Relaxed structures: P63/mmc Li3P(0001) on I41/a CaWO4(001)

5 cells of Li3P(0001) on 3 of CaWO4(001), with [1-100] along [110]; the film is strained by +5.0% and +1.0% in the plane and +0.1% along its normal. The learned potential PET-MAD placed the film on the substrate, for up to three pairs of terminations. DFT then relaxed up to 6 Å on each side of the interface, with the rest of the substrate held and the rest of the film rigid, and the same atoms of each slab alone.

The interface (21 Ca, 90 Li, 84 O, 30 P and 21 W atoms), relaxed in r2SCAN+rVV10:
246
Lattice="5.2217 5.2217 0 -10.4434 5.2217 0 0 0 56" pbc="T T F"
O -0.893 1.166 7.166
O -4.334 4.069 7.166
O 0.888 4.069 7.166
O -6.114 6.388 7.166
O -0.893 6.388 7.166
O -4.334 9.291 7.166
W -0.005 0.004 8.151
Ca -2.615 2.612 8.175
Ca 2.607 2.612 8.175
W -5.226 5.226 8.151
W -0.005 5.226 8.151
Ca -2.615 7.833 8.175
O -6.515 4.314 9.05
O -1.293 4.314 9.05
O 3.929 4.314 9.05
O -9.156 6.133 9.053
O -3.934 6.133 9.053
O 1.287 6.133 9.053
O -1.254 1.751 9.964
O -3.97 3.473 9.967
O 1.252 3.473 9.967
O -6.475 6.973 9.964
O -1.254 6.973 9.964
O -3.97 8.695 9.967
W -5.223 2.611 10.913
W -0.001 2.611 10.913
Ca -7.834 5.222 10.905
Ca -2.612 5.222 10.905
Ca 2.609 5.222 10.905
W -5.223 7.832 10.913
O 0.816 1.363 11.892
O -6.039 3.86 11.893
O -0.817 3.86 11.893
O -4.405 6.584 11.892
O 0.816 6.584 11.892
O -6.039 9.082 11.893
O -1.793 1.351 12.778
O -3.429 3.87 12.778
O 1.793 3.87 12.778
O -7.014 6.573 12.778
O -1.793 6.573 12.778
O -3.429 9.092 12.778
Ca 0 0 13.755
W -2.611 2.611 13.755
W 2.611 2.611 13.755
Ca -5.222 5.222 13.755
Ca 0 5.222 13.755
W -2.611 7.832 13.755
O 1.351 1.793 14.733
O -6.573 3.429 14.733
O -1.351 3.429 14.733
O -3.87 7.014 14.733
O 1.351 7.014 14.733
O -6.573 8.651 14.733
O -1.351 0.818 15.592
O -3.87 4.404 15.592
O 1.351 4.404 15.592
O -6.573 6.04 15.592
O -1.351 6.04 15.592
O -3.87 9.625 15.592
Ca -5.222 2.611 16.57
Ca 0 2.611 16.57
W -7.832 5.222 16.57
W -2.611 5.222 16.57
W 2.611 5.222 16.57
Ca -5.222 7.832 16.57
O -7.014 3.962 17.548
O -1.793 3.962 17.548
O 3.429 3.962 17.548
O -8.651 6.481 17.548
O -3.429 6.481 17.548
O 1.793 6.481 17.548
O -0.818 1.26 18.407
O -4.403 3.962 18.407
O 0.818 3.962 18.407
O -6.04 6.481 18.407
O -0.818 6.481 18.407
O -4.403 9.184 18.407
W 0 0 19.385
Ca -2.611 2.611 19.385
Ca 2.611 2.611 19.385
W -5.222 5.222 19.385
W 0 5.222 19.385
Ca -2.611 7.832 19.385
O -6.481 4.404 20.363
O -1.26 4.404 20.363
O 3.962 4.403 20.363
O -9.184 6.04 20.363
O -3.962 6.04 20.363
O 1.26 6.04 20.363
O -1.218 1.777 21.236
O -3.981 3.431 21.23
O 1.229 3.439 21.243
O -6.453 7.006 21.245
O -1.231 7.009 21.244
O -4.001 8.659 21.248
W -5.215 2.615 22.232
W 0.001 2.61 22.242
Ca -7.83 5.223 22.211
Ca -2.604 5.228 22.199
Ca 2.589 5.223 22.209
W -5.233 7.84 22.247
O 0.906 1.381 23.209
O -6.115 3.84 23.187
O -0.918 3.831 23.175
O -4.313 6.628 23.207
O 0.861 6.602 23.218
O -6.122 9.087 23.192
O -1.693 1.323 24.003
O -3.548 3.91 23.986
O 1.621 3.883 24.041
O -6.853 6.575 24.028
O -3.52 9.157 24.048
O -1.749 6.481 24.066
W 2.603 2.613 24.886
W -2.568 2.662 24.863
W -2.672 7.795 24.897
Ca -0.023 0.04 25.006
Ca -5.207 5.152 25.053
Ca 0.035 5.318 25.188
O -1.408 3.56 25.843
O 1.548 1.666 25.945
O -6.662 3.355 25.9
O -3.874 6.998 25.926
O -6.774 8.816 25.907
O -3.675 1.844 25.962
Li 3.104 4.404 27.608
Li -0.779 8.14 27.644
Li -1.563 3.756 27.698
Li -4.628 7.146 27.713
Li -8.816 6.062 27.75
Li -3.43 1.874 28.128
P 0.039 5.436 28.618
P -0.914 1.239 28.683
P -4.091 4.421 28.661
Li 0.829 3.059 28.883
Li -2.352 6.178 28.857
Li -6.429 5.18 28.956
P -7.111 7.557 28.997
P -2.999 8.682 28.956
Li -5.348 9.372 29.187
Li 2.523 4.959 30.02
Li -1.783 3.583 30.058
Li -0.435 7.9 30.053
Li -8.707 5.828 30.207
Li -4.756 6.96 30.179
Li 0.047 5.422 31.245
Li -0.838 1.263 31.297
Li -4.072 4.489 31.299
Li -7.179 7.693 31.417
Li -2.918 8.592 31.395
Li -3.324 2.02 32.554
Li 0.857 3.087 32.624
P -1.575 3.777 32.56
P 2.618 4.832 32.58
Li -6.449 5.188 32.607
Li -2.267 6.206 32.626
P -4.681 6.913 32.644
P -0.517 7.963 32.585
P -8.881 5.89 32.653
Li -5.379 9.345 32.651
Li -0.899 1.318 33.865
Li -4.032 4.451 33.865
Li 0.146 5.495 33.865
Li -7.165 7.584 33.865
Li -2.987 8.628 33.865
Li -1.592 3.756 35.109
Li 2.585 4.8 35.109
Li -8.902 5.845 35.109
Li -4.725 6.889 35.109
Li -0.548 7.933 35.109
P -0.92 1.298 36.372
Li -3.346 2.001 36.372
Li 0.831 3.046 36.372
P -4.053 4.431 36.372
Li -6.479 5.134 36.372
P 0.124 5.475 36.372
Li -2.302 6.179 36.372
P -7.186 7.564 36.372
P -3.009 8.608 36.372
Li -5.435 9.312 36.372
Li -1.592 3.757 37.634
Li 2.586 4.801 37.634
Li -8.902 5.846 37.634
Li -4.725 6.89 37.634
Li -0.547 7.934 37.634
Li -0.897 1.318 38.881
Li -4.03 4.451 38.881
Li 0.147 5.495 38.881
Li -7.163 7.584 38.881
Li -2.986 8.629 38.881
Li -3.32 2.028 40.143
Li 0.858 3.073 40.143
P -1.568 3.776 40.142
P 2.609 4.82 40.142
Li -6.452 5.161 40.143
P -8.879 5.864 40.142
Li -2.275 6.206 40.143
P -4.701 6.909 40.142
P -0.524 7.953 40.142
Li -5.408 9.339 40.143
Li -0.899 1.318 41.405
Li -4.032 4.451 41.405
Li 0.146 5.495 41.405
Li -7.165 7.584 41.405
Li -2.987 8.628 41.405
Li -1.592 3.756 42.65
Li 2.585 4.8 42.65
Li -8.902 5.845 42.65
Li -4.725 6.889 42.65
Li -0.548 7.933 42.65
P -0.92 1.298 43.913
Li -3.346 2.001 43.913
Li 0.831 3.046 43.913
P -4.053 4.431 43.913
Li -6.479 5.134 43.913
P 0.124 5.475 43.913
Li -2.302 6.179 43.913
P -7.186 7.564 43.913
P -3.009 8.608 43.913
Li -5.435 9.312 43.913
Li -1.59 3.764 45.169
Li 2.587 4.808 45.169
Li -8.901 5.852 45.169
Li -4.723 6.897 45.169
Li -0.546 7.941 45.169
Li -0.898 1.322 46.376
Li -4.031 4.455 46.376
Li 0.146 5.499 46.376
Li -7.164 7.588 46.376
Li -2.987 8.632 46.376
Li -3.307 2.041 47.585
Li 0.87 3.085 47.585
Li -6.44 5.174 47.585
Li -2.263 6.218 47.585
Li -5.396 9.351 47.585
P -1.559 3.785 47.694
P 2.619 4.83 47.694
P -8.869 5.874 47.694
P -4.692 6.919 47.694
P -0.514 7.963 47.694
Li -0.896 1.321 48.817
Li -4.029 4.454 48.817
Li 0.148 5.498 48.817
Li -7.162 7.587 48.817
Li -2.985 8.631 48.817

The strained slab of P63/mmc Li3P(0001) alone (90 Li and 30 P atoms), relaxed in r2SCAN+rVV10:
120
Lattice="5.2217 5.2217 0 -10.4434 5.2217 0 0 0 34.56" pbc="T T F"
Li -1.586 3.77 6.732
Li 2.592 4.814 6.732
Li -8.896 5.859 6.732
Li -4.719 6.903 6.732
Li -0.541 7.947 6.732
P -0.922 1.299 7.855
P -4.055 4.432 7.855
P 0.122 5.476 7.855
P -7.188 7.565 7.855
P -3.011 8.609 7.855
Li -3.35 2.002 7.964
Li 0.828 3.047 7.964
Li -6.483 5.135 7.964
Li -2.305 6.18 7.964
Li -5.438 9.313 7.964
Li -1.585 3.767 9.177
Li 2.593 4.811 9.177
Li -8.895 5.856 9.177
Li -4.718 6.9 9.177
Li -0.54 7.944 9.177
Li -0.894 1.327 10.373
Li -4.027 4.46 10.373
Li 0.151 5.504 10.373
Li -7.16 7.593 10.373
Li -2.982 8.637 10.373
Li -3.309 2.044 11.636
Li 0.869 3.088 11.636
P -1.558 3.791 11.645
P 2.619 4.836 11.645
Li -6.442 5.177 11.636
P -8.869 5.88 11.645
Li -2.264 6.221 11.636
P -4.691 6.924 11.645
P -0.514 7.969 11.645
Li -5.397 9.354 11.636
Li -0.891 1.329 12.876
Li -4.024 4.462 12.876
Li 0.153 5.506 12.876
Li -7.157 7.595 12.876
Li -2.98 8.639 12.876
Li -1.585 3.767 14.12
Li 2.593 4.811 14.12
Li -8.895 5.856 14.12
Li -4.718 6.9 14.12
Li -0.54 7.944 14.12
P -0.913 1.309 15.383
Li -3.339 2.013 15.383
Li 0.838 3.057 15.383
P -4.046 4.442 15.383
Li -6.472 5.146 15.383
P 0.132 5.486 15.383
Li -2.295 6.19 15.383
P -7.179 7.575 15.383
P -3.001 8.619 15.383
Li -5.428 9.323 15.383
Li -1.584 3.768 16.645
Li 2.593 4.812 16.645
Li -8.895 5.857 16.645
Li -4.717 6.901 16.645
Li -0.54 7.945 16.645
Li -0.89 1.329 17.892
Li -4.023 4.463 17.892
Li 0.154 5.507 17.892
Li -7.156 7.595 17.892
Li -2.979 8.64 17.892
Li -3.312 2.04 19.154
Li 0.865 3.084 19.154
P -1.561 3.787 19.153
P 2.616 4.831 19.153
Li -6.445 5.173 19.154
P -8.871 5.876 19.153
Li -2.268 6.217 19.154
P -4.694 6.92 19.153
P -0.517 7.964 19.153
Li -5.401 9.35 19.154
Li -0.891 1.329 20.416
Li -4.024 4.462 20.416
Li 0.153 5.506 20.416
Li -7.157 7.595 20.416
Li -2.98 8.639 20.416
Li -1.585 3.767 21.661
Li 2.593 4.811 21.661
Li -8.895 5.856 21.661
Li -4.718 6.9 21.661
Li -0.54 7.944 21.661
P -0.913 1.309 22.924
Li -3.339 2.013 22.924
Li 0.838 3.057 22.924
P -4.046 4.442 22.924
Li -6.472 5.146 22.924
P 0.132 5.486 22.924
Li -2.295 6.19 22.924
P -7.179 7.575 22.924
P -3.001 8.619 22.924
Li -5.428 9.323 22.924
Li -1.583 3.775 24.18
Li 2.594 4.819 24.18
Li -8.893 5.864 24.18
Li -4.716 6.908 24.18
Li -0.539 7.952 24.18
Li -0.891 1.333 25.386
Li -4.024 4.466 25.386
Li 0.154 5.511 25.386
Li -7.157 7.599 25.386
Li -2.979 8.644 25.386
Li -3.3 2.052 26.596
Li 0.877 3.096 26.596
Li -6.433 5.185 26.596
Li -2.256 6.229 26.596
Li -5.389 9.362 26.596
P -1.551 3.797 26.705
P 2.626 4.841 26.705
P -8.862 5.886 26.705
P -4.684 6.93 26.705
P -0.507 7.974 26.705
Li -0.889 1.332 27.828
Li -4.022 4.465 27.828
Li 0.155 5.509 27.828
Li -7.155 7.598 27.828
Li -2.978 8.642 27.828
